Relaxed structures from a DFT study of Al substituting for Si at the (211) twin boundary in C11b MoSi2

They can include metastable forms and reference structures, such as a clean host or a free molecule. Learned potentials proposed many of the starting structures, and made any amorphous part.

A periodic cell (AlMo54Si107), relaxed in r2SCAN with the first 27 atoms held:
162
Lattice="9.3072 3.9741 0 -2.8638 7.9482 0 0 0 25.7905" pbc="T T T"
Si 2.416 1.408 0
Mo 4.375 2.888 0
Si -0.39 4.099 0
Si 6.769 4.099 0
Si 4.564 5.382 0
Mo -0.637 6.862 0
Mo 6.523 6.862 0
Si 1.757 8.073 0
Si 6.712 9.357 0
Si 1.405 5.664 1.226
Si 8.564 5.664 1.226
Si 3.553 9.638 1.226
Mo 1.447 3.079 1.564
Mo 3.594 7.053 1.564
Mo 5.742 11.027 1.564
Si 3.587 4.451 1.991
Si -1.425 8.425 1.991
Si 5.735 8.425 1.991
Si 3.587 4.451 23.8
Si -1.425 8.425 23.8
Si 5.735 8.425 23.8
Mo 1.447 3.079 24.226
Mo 3.594 7.053 24.226
Mo 5.742 11.027 24.226
Si 1.405 5.664 24.564
Si 8.564 5.664 24.564
Si 3.553 9.638 24.564
Si 3.614 1.919 2.445
Si -1.397 5.893 2.444
Si 5.762 5.893 2.445
Mo 5.72 3.321 2.942
Mo 0.708 7.295 2.942
Mo 7.867 7.295 2.942
Si 0.693 4.713 3.423
Si 7.852 4.713 3.423
Si 2.841 8.687 3.424
Si 0.724 2.184 3.846
Si 2.872 6.158 3.846
Si 5.02 10.133 3.846
Mo 2.865 3.579 4.327
Mo -2.146 7.553 4.327
Mo 5.013 7.553 4.327
Si 5.007 4.99 4.827
Si -0.005 8.964 4.828
Si 7.155 8.964 4.828
Si 5.02 2.45 5.252
Si 0.009 6.424 5.252
Si 7.168 6.424 5.252
Mo 0.003 3.843 5.746
Mo 7.163 3.844 5.748
Mo 2.152 7.818 5.748
Si -0.001 1.265 6.213
Si 2.147 5.239 6.215
Si 4.295 9.214 6.213
Si 2.15 2.706 6.681
Si 4.297 6.681 6.682
Si 6.446 10.654 6.681
Mo 4.295 4.101 7.137
Mo -0.718 8.074 7.138
Mo 6.441 8.075 7.139
Si -0.721 5.495 7.64
Si 6.438 5.496 7.641
Si 1.425 9.47 7.641
Si -0.709 2.955 8.066
Si 6.449 2.956 8.068
Si 1.436 6.928 8.07
Mo 1.428 4.365 8.557
Mo 8.593 4.365 8.56
Mo 3.58 8.34 8.564
Si 1.424 1.786 9.047
Si 3.572 5.76 9.046
Si 5.723 9.736 9.048
Si 3.605 3.233 9.47
Si -1.399 7.203 9.47
Si 5.754 7.205 9.473
Mo -1.422 4.622 9.942
Mo 5.743 4.628 9.942
Mo 0.723 8.6 9.939
Si 7.84 6.027 10.45
Si 0.692 6.018 10.471
Si 2.825 10.006 10.461
Si 0.706 3.493 10.908
Si 7.868 3.495 10.901
Si 2.867 7.482 10.895
Mo 0.701 0.888 11.327
Mo 2.869 4.838 11.302
Mo 5.01 8.846 11.331
Si 2.895 2.285 11.655
Si -2.118 6.252 11.655
Si 5.03 6.252 11.668
Si -0.273 2.551 12.895
Si 4.679 3.83 12.895
Mo -0.14 5.028 12.895
Mo 7.07 5.061 12.895
Al 1.84 6.561 12.896
Si -0.353 7.839 12.897
Si 6.834 7.81 12.895
Mo 2.064 9.088 12.895
Si 4.039 10.518 12.895
Si 2.895 2.285 14.136
Si -2.118 6.252 14.136
Si 5.03 6.252 14.123
Mo 0.7 0.888 14.464
Mo 2.869 4.838 14.488
Mo 5.009 8.845 14.459
Si 0.707 3.493 14.883
Si 7.868 3.496 14.89
Si 2.867 7.482 14.896
Si 0.692 6.018 15.32
Si 7.84 6.027 15.341
Si 2.824 10.006 15.33
Mo -1.422 4.622 15.849
Mo 5.743 4.628 15.848
Mo 0.723 8.6 15.851
Si 3.605 3.233 16.32
Si -1.399 7.203 16.321
Si 5.754 7.205 16.317
Si 1.424 1.786 16.743
Si 3.572 5.76 16.745
Si 5.723 9.736 16.743
Mo 1.428 4.365 17.233
Mo 8.592 4.365 17.23
Mo 3.58 8.34 17.226
Si -0.709 2.955 17.724
Si 6.449 2.956 17.722
Si 1.436 6.928 17.72
Si 6.438 5.496 18.15
Si 1.425 9.47 18.149
Si -0.721 5.494 18.15
Mo 4.295 4.101 18.653
Mo -0.718 8.074 18.653
Mo 6.441 8.075 18.652
Si 2.15 2.706 19.11
Si 4.297 6.681 19.109
Si 6.446 10.654 19.11
Si 0 1.265 19.577
Si 2.147 5.239 19.575
Si 4.296 9.214 19.577
Mo 0.003 3.843 20.044
Mo 7.163 3.844 20.042
Mo 2.152 7.818 20.042
Si 5.02 2.45 20.538
Si 0.009 6.424 20.538
Si 7.168 6.425 20.538
Si 5.007 4.99 20.963
Si -0.004 8.964 20.963
Si 7.155 8.964 20.963
Mo 2.865 3.579 21.463
Mo -2.146 7.553 21.463
Mo 5.013 7.553 21.463
Si 0.724 2.184 21.945
Si 2.872 6.158 21.944
Si 5.02 10.133 21.944
Si 0.693 4.713 22.367
Si 7.852 4.713 22.367
Si 2.841 8.687 22.366
Mo 5.72 3.321 22.848
Mo 0.708 7.295 22.848
Mo 7.868 7.295 22.848
Si 3.615 1.919 23.345
Si -1.397 5.893 23.346
Si 5.762 5.893 23.346

A slab (AlMo54Si107), relaxed in r2SCAN with the first 27 atoms held:
162
Lattice="9.3072 3.9741 0 -2.8638 7.9482 0 0 0 37.88" pbc="T T F"
Si 3.594 4.459 16.245
Si -1.418 8.433 16.245
Si 5.742 8.433 16.245
Mo 1.453 3.088 16.674
Mo 3.601 7.062 16.674
Mo 5.749 11.036 16.674
Si 1.408 5.668 17.004
Si 8.568 5.668 17.004
Si 3.556 9.642 17.004
Si 2.414 1.414 18.241
Mo 4.373 2.893 18.238
Si -0.395 4.103 18.222
Si 6.764 4.103 18.222
Si 4.562 5.388 18.241
Mo -0.639 6.867 18.238
Mo 6.521 6.867 18.238
Si 1.752 8.077 18.222
Si 6.71 9.362 18.241
Si 1.387 5.667 19.472
Si 8.547 5.667 19.472
Si 3.535 9.641 19.472
Mo 1.431 3.083 19.799
Mo 3.579 7.056 19.799
Mo 5.727 11.031 19.799
Si 3.576 4.454 20.228
Si -1.435 8.428 20.228
Si 5.724 8.428 20.228
Si 2.682 2.359 6.5
Si 4.83 6.333 6.5
Si 6.978 10.307 6.5
Mo 0.69 0.853 6.986
Mo 2.838 4.827 6.986
Mo 4.986 8.801 6.986
Si 0.678 3.493 7.382
Si 7.837 3.493 7.382
Si 2.826 7.467 7.382
Si 0.743 5.977 7.827
Si 7.902 5.977 7.827
Si 2.89 9.951 7.827
Mo -1.429 4.636 8.3
Mo 5.73 4.636 8.3
Mo 0.719 8.61 8.3
Si 3.606 3.22 8.678
Si -1.406 7.194 8.678
Si 5.754 7.194 8.678
Si 1.425 1.799 9.207
Si 3.573 5.773 9.207
Si 5.721 9.747 9.207
Mo 1.433 4.366 9.721
Mo 8.592 4.366 9.721
Mo 3.581 8.34 9.721
Si -0.711 2.966 10.15
Si 6.448 2.966 10.15
Si 1.436 6.94 10.15
Si -0.714 5.508 10.584
Si 6.446 5.508 10.584
Si 1.434 9.482 10.584
Mo 4.308 4.11 11.089
Mo -0.704 8.084 11.089
Mo 6.455 8.084 11.089
Si 2.161 2.711 11.557
Si 4.309 6.685 11.557
Si 6.457 10.659 11.557
Si 0.008 1.279 12.024
Si 2.156 5.253 12.024
Si 4.304 9.227 12.024
Mo 0.008 3.852 12.501
Mo 7.167 3.852 12.501
Mo 2.156 7.826 12.501
Si 5.029 2.457 12.981
Si 0.018 6.431 12.981
Si 7.177 6.431 12.981
Si 5.015 4.998 13.4
Si 0.003 8.972 13.4
Si 7.162 8.972 13.4
Mo 2.876 3.588 13.909
Mo -2.136 7.562 13.909
Mo 5.024 7.562 13.909
Si 0.733 2.193 14.389
Si 2.881 6.167 14.39
Si 5.029 10.141 14.39
Si 0.699 4.723 14.807
Si 7.859 4.723 14.807
Si 2.847 8.698 14.807
Mo 5.726 3.331 15.301
Mo 0.715 7.305 15.301
Mo 7.874 7.305 15.301
Si 3.62 1.927 15.789
Si -1.392 5.901 15.788
Si 5.768 5.901 15.789
Si 3.602 1.924 20.687
Si -1.409 5.898 20.687
Si 5.75 5.898 20.687
Mo 5.708 3.325 21.181
Mo 0.697 7.3 21.181
Mo 7.856 7.299 21.18
Si 0.681 4.717 21.666
Si 7.84 4.717 21.666
Si 2.828 8.691 21.667
Si 0.714 2.187 22.086
Si 2.862 6.16 22.086
Si 5.01 10.134 22.085
Mo 2.855 3.583 22.562
Mo -2.157 7.556 22.561
Mo 5.002 7.556 22.561
Si 4.992 4.995 23.074
Si -0.018 8.971 23.074
Si 7.141 8.97 23.072
Si 5.01 2.453 23.491
Si 0 6.429 23.49
Si 7.159 6.426 23.489
Mo -0.009 3.848 23.982
Mo 7.151 3.848 23.984
Mo 2.141 7.823 23.985
Si -0.009 1.271 24.459
Si 2.137 5.246 24.459
Si 4.286 9.22 24.459
Si 2.135 2.706 24.933
Si 4.284 6.682 24.926
Si 6.433 10.655 24.925
Mo 4.282 4.103 25.378
Mo -0.732 8.08 25.373
Mo 6.431 8.078 25.373
Si -0.722 5.505 25.853
Si 6.436 5.502 25.856
Si 1.424 9.48 25.859
Si -0.719 2.956 26.325
Si 6.434 2.958 26.332
Si 1.42 6.938 26.336
Mo 1.422 4.363 26.784
Mo 8.585 4.359 26.786
Mo 3.58 8.338 26.793
Si 1.423 1.784 27.323
Si 3.563 5.758 27.291
Si 5.714 9.735 27.293
Si -1.443 7.19 27.735
Si 5.713 7.19 27.733
Si 3.55 3.214 27.761
Mo -1.449 4.614 28.158
Mo 5.713 4.614 28.166
Mo 0.708 8.574 28.154
Si 0.691 6.028 28.68
Si 7.849 6.026 28.673
Si 2.814 9.998 28.689
Si 0.742 3.475 29.198
Si 7.879 3.47 29.193
Si 2.879 7.44 29.185
Mo 0.657 0.881 29.586
Mo 2.85 4.918 29.57
Mo 4.996 8.859 29.582
Si -2.138 6.228 30.047
Si 5.019 6.227 30.053
Al 2.837 2.294 30.21
Si 4.952 3.734 30.512
Si -0.035 7.74 30.5
Si 7.109 7.715 30.487
Mo -0.047 5.085 30.901
Mo 7.11 5.089 30.895
Mo 2.202 9.009 30.934
Si -0.158 2.603 31.354
Si 1.975 6.569 31.367
Si 4.133 10.569 31.365

A slab (AlMo54Si107), relaxed in r2SCAN with the first 27 atoms held:
162
Lattice="9.3072 3.9741 0 -2.8638 7.9482 0 0 0 37.88" pbc="T T F"
Si 3.594 4.459 16.245
Si -1.418 8.433 16.245
Si 5.742 8.433 16.245
Mo 1.453 3.088 16.674
Mo 3.601 7.062 16.674
Mo 5.749 11.036 16.674
Si 1.408 5.668 17.004
Si 8.568 5.668 17.004
Si 3.556 9.642 17.004
Si 2.414 1.414 18.241
Mo 4.373 2.893 18.238
Si -0.395 4.103 18.222
Si 6.764 4.103 18.222
Si 4.562 5.388 18.241
Mo -0.639 6.867 18.238
Mo 6.521 6.867 18.238
Si 1.752 8.077 18.222
Si 6.71 9.362 18.241
Si 1.387 5.667 19.472
Si 8.547 5.667 19.472
Si 3.535 9.641 19.472
Mo 1.431 3.083 19.799
Mo 3.579 7.056 19.799
Mo 5.727 11.031 19.799
Si 3.576 4.454 20.228
Si -1.435 8.428 20.228
Si 5.724 8.428 20.228
Si 2.682 2.358 6.501
Si 4.83 6.332 6.501
Si 6.978 10.306 6.501
Mo 0.69 0.852 6.987
Mo 2.837 4.826 6.987
Mo 4.985 8.8 6.987
Si 0.678 3.492 7.383
Si 7.837 3.492 7.383
Si 2.825 7.466 7.383
Si 0.742 5.976 7.828
Si 7.902 5.976 7.828
Si 2.89 9.95 7.828
Mo -1.429 4.635 8.3
Mo 5.73 4.635 8.3
Mo 0.719 8.609 8.3
Si 3.606 3.219 8.678
Si -1.406 7.193 8.678
Si 5.753 7.194 8.678
Si 1.425 1.798 9.207
Si 3.573 5.772 9.207
Si 5.721 9.746 9.207
Mo 1.433 4.365 9.721
Mo 8.592 4.365 9.721
Mo 3.581 8.339 9.721
Si -0.712 2.965 10.151
Si 6.448 2.965 10.151
Si 1.436 6.939 10.151
Si -0.714 5.507 10.584
Si 6.445 5.507 10.584
Si 1.434 9.481 10.584
Mo 4.307 4.109 11.09
Mo -0.704 8.083 11.09
Mo 6.455 8.083 11.09
Si 2.161 2.71 11.557
Si 4.309 6.684 11.557
Si 6.457 10.658 11.557
Si 0.008 1.279 12.024
Si 2.156 5.253 12.024
Si 4.303 9.227 12.024
Mo 0.008 3.852 12.501
Mo 7.167 3.852 12.501
Mo 2.156 7.826 12.501
Si 5.029 2.456 12.981
Si 0.018 6.43 12.981
Si 7.177 6.43 12.981
Si 5.015 4.998 13.4
Si 0.003 8.972 13.4
Si 7.163 8.972 13.4
Mo 2.876 3.588 13.91
Mo -2.136 7.562 13.909
Mo 5.024 7.562 13.91
Si 0.733 2.192 14.39
Si 2.881 6.166 14.39
Si 5.029 10.141 14.39
Si 0.699 4.723 14.807
Si 7.859 4.723 14.807
Si 2.847 8.697 14.807
Mo 5.726 3.33 15.302
Mo 0.715 7.305 15.302
Mo 7.874 7.305 15.302
Si 3.62 1.927 15.789
Si -1.392 5.901 15.789
Si 5.768 5.901 15.789
Si 3.602 1.923 20.687
Si -1.409 5.897 20.686
Si 5.75 5.897 20.686
Mo 5.707 3.325 21.18
Mo 0.696 7.299 21.181
Mo 7.855 7.299 21.181
Si 0.68 4.717 21.666
Si 7.839 4.716 21.665
Si 2.827 8.69 21.666
Si 0.713 2.186 22.085
Si 2.86 6.16 22.086
Si 5.008 10.134 22.085
Mo 2.853 3.581 22.562
Mo -2.159 7.555 22.56
Mo 5 7.555 22.561
Si 4.991 4.994 23.072
Si -0.02 8.968 23.075
Si 7.14 8.969 23.072
Si 5.008 2.451 23.491
Si -0.003 6.427 23.49
Si 7.157 6.426 23.488
Mo -0.009 3.848 23.985
Mo 7.149 3.846 23.982
Mo 2.139 7.821 23.986
Si -0.012 1.27 24.456
Si 2.136 5.245 24.46
Si 4.283 9.217 24.459
Si 2.135 2.706 24.927
Si 4.282 6.679 24.927
Si 6.431 10.654 24.925
Mo 4.279 4.103 25.374
Mo -0.734 8.076 25.374
Mo 6.428 8.077 25.371
Si -0.727 5.506 25.861
Si 6.434 5.502 25.851
Si 1.416 9.474 25.866
Si -0.726 2.959 26.324
Si 6.433 2.956 26.323
Si 1.42 6.93 26.331
Mo 1.424 4.365 26.796
Mo 8.579 4.357 26.779
Mo 3.574 8.331 26.796
Si 1.411 1.784 27.293
Si 3.556 5.756 27.303
Si 5.714 9.734 27.293
Si 3.559 3.21 27.736
Si 5.709 7.189 27.728
Si -1.44 7.194 27.76
Mo 0.705 8.599 28.15
Mo -1.459 4.615 28.16
Mo 5.706 4.616 28.158
Si 0.684 6.026 28.704
Si 7.844 6.024 28.669
Si 2.829 9.994 28.672
Si 0.725 3.464 29.189
Si 7.877 3.47 29.183
Si 2.86 7.451 29.208
Mo 0.643 0.931 29.553
Mo 2.852 4.871 29.599
Mo 5 8.858 29.581
Si 2.871 2.228 30.073
Si -2.144 6.218 30.072
Si 5.014 6.224 30.051
Si 4.966 3.725 30.483
Si 7.102 7.703 30.485
Al -0.136 7.723 30.633
Mo -0.038 5.026 30.917
Mo 7.099 5.075 30.897
Mo 2.158 9.071 30.923
Si -0.179 2.575 31.357
Si 1.956 6.57 31.356
Si 4.145 10.548 31.355

A slab (AlMo54Si107), relaxed in r2SCAN with the first 27 atoms held:
162
Lattice="9.3072 3.9741 0 -2.8638 7.9482 0 0 0 37.88" pbc="T T F"
Si 3.594 4.459 16.245
Si -1.418 8.433 16.245
Si 5.742 8.433 16.245
Mo 1.453 3.088 16.674
Mo 3.601 7.062 16.674
Mo 5.749 11.036 16.674
Si 1.408 5.668 17.004
Si 8.568 5.668 17.004
Si 3.556 9.642 17.004
Si 2.414 1.414 18.241
Mo 4.373 2.893 18.238
Si -0.395 4.103 18.222
Si 6.764 4.103 18.222
Si 4.562 5.388 18.241
Mo -0.639 6.867 18.238
Mo 6.521 6.867 18.238
Si 1.752 8.077 18.222
Si 6.71 9.362 18.241
Si 1.387 5.667 19.472
Si 8.547 5.667 19.472
Si 3.535 9.641 19.472
Mo 1.431 3.083 19.799
Mo 3.579 7.056 19.799
Mo 5.727 11.031 19.799
Si 3.576 4.454 20.228
Si -1.435 8.428 20.228
Si 5.724 8.428 20.228
Si 2.682 2.359 6.5
Si 4.83 6.333 6.5
Si 6.978 10.307 6.5
Mo 0.69 0.853 6.986
Mo 2.838 4.827 6.986
Mo 4.986 8.801 6.986
Si 0.678 3.493 7.382
Si 7.837 3.493 7.382
Si 2.826 7.467 7.382
Si 0.743 5.977 7.827
Si 7.902 5.977 7.827
Si 2.89 9.951 7.827
Mo -1.429 4.636 8.3
Mo 5.73 4.636 8.3
Mo 0.719 8.61 8.3
Si 3.606 3.221 8.678
Si -1.406 7.195 8.678
Si 5.754 7.195 8.678
Si 1.426 1.799 9.207
Si 3.573 5.773 9.207
Si 5.721 9.747 9.207
Mo 1.433 4.366 9.72
Mo 8.593 4.366 9.72
Mo 3.581 8.34 9.721
Si -0.711 2.966 10.15
Si 6.448 2.966 10.15
Si 1.437 6.94 10.15
Si -0.714 5.508 10.584
Si 6.446 5.508 10.584
Si 1.434 9.482 10.584
Mo 4.308 4.11 11.089
Mo -0.704 8.084 11.089
Mo 6.455 8.084 11.089
Si 2.162 2.711 11.557
Si 4.309 6.685 11.557
Si 6.457 10.659 11.557
Si 0.008 1.279 12.024
Si 2.156 5.253 12.024
Si 4.304 9.228 12.024
Mo 0.008 3.852 12.501
Mo 7.168 3.852 12.501
Mo 2.156 7.826 12.501
Si 5.029 2.457 12.981
Si 0.018 6.431 12.981
Si 7.177 6.431 12.981
Si 5.015 4.998 13.4
Si 0.003 8.972 13.4
Si 7.163 8.972 13.4
Mo 2.876 3.588 13.909
Mo -2.136 7.562 13.909
Mo 5.024 7.562 13.909
Si 0.733 2.193 14.389
Si 2.881 6.167 14.39
Si 5.029 10.141 14.39
Si 0.699 4.724 14.807
Si 7.859 4.723 14.807
Si 2.847 8.698 14.807
Mo 5.726 3.331 15.301
Mo 0.715 7.305 15.301
Mo 7.874 7.305 15.301
Si 3.62 1.927 15.789
Si -1.391 5.901 15.789
Si 5.768 5.901 15.789
Si 3.603 1.924 20.687
Si -1.409 5.898 20.688
Si 5.751 5.898 20.687
Mo 5.709 3.326 21.18
Mo 0.697 7.3 21.181
Mo 7.856 7.3 21.179
Si 0.681 4.718 21.667
Si 7.841 4.718 21.666
Si 2.829 8.692 21.667
Si 0.714 2.187 22.087
Si 2.862 6.161 22.086
Si 5.01 10.135 22.086
Mo 2.855 3.583 22.559
Mo -2.158 7.556 22.559
Mo 5.002 7.556 22.561
Si 4.994 4.997 23.073
Si -0.019 8.97 23.072
Si 7.143 8.97 23.074
Si 5.011 2.455 23.49
Si -0.002 6.427 23.493
Si 7.159 6.428 23.49
Mo -0.01 3.849 23.982
Mo 7.153 3.849 23.985
Mo 2.141 7.823 23.987
Si -0.01 1.272 24.459
Si 2.138 5.247 24.459
Si 4.288 9.219 24.458
Si 2.136 2.708 24.929
Si 4.285 6.681 24.931
Si 6.437 10.654 24.927
Mo 4.286 4.107 25.373
Mo -0.731 8.08 25.368
Mo 6.43 8.079 25.37
Si -0.713 5.505 25.879
Si 6.434 5.505 25.855
Si 1.424 9.482 25.853
Si -0.725 2.957 26.327
Si 6.436 2.96 26.325
Si 1.42 6.939 26.335
Mo 1.436 4.336 26.771
Mo 8.584 4.358 26.793
Mo 3.577 8.337 26.793
Si 1.409 1.793 27.302
Si 3.542 5.754 27.315
Si 5.707 9.734 27.297
Si 3.565 3.218 27.733
Si -1.444 7.199 27.734
Si 5.712 7.189 27.732
Mo -1.485 4.593 28.162
Mo 5.709 4.619 28.162
Mo 0.695 8.627 28.158
Al 0.695 6.043 28.684
Si 7.845 6.025 28.675
Si 2.834 10.003 28.676
Si 0.712 3.502 29.213
Si 7.888 3.469 29.201
Si 2.876 7.457 29.196
Mo 0.69 0.924 29.585
Mo 2.88 4.865 29.63
Mo 4.99 8.862 29.589
Si 2.866 2.26 30.058
Si -2.119 6.22 30.051
Si 5.024 6.231 30.059
Si 4.974 3.733 30.494
Si -0.071 7.743 30.504
Si 7.09 7.704 30.497
Mo 7.117 5.073 30.901
Mo 2.108 9.06 30.901
Mo -0.075 5.05 30.973
Si 1.927 6.566 31.323
Si -0.187 2.592 31.375
Si 4.114 10.554 31.379
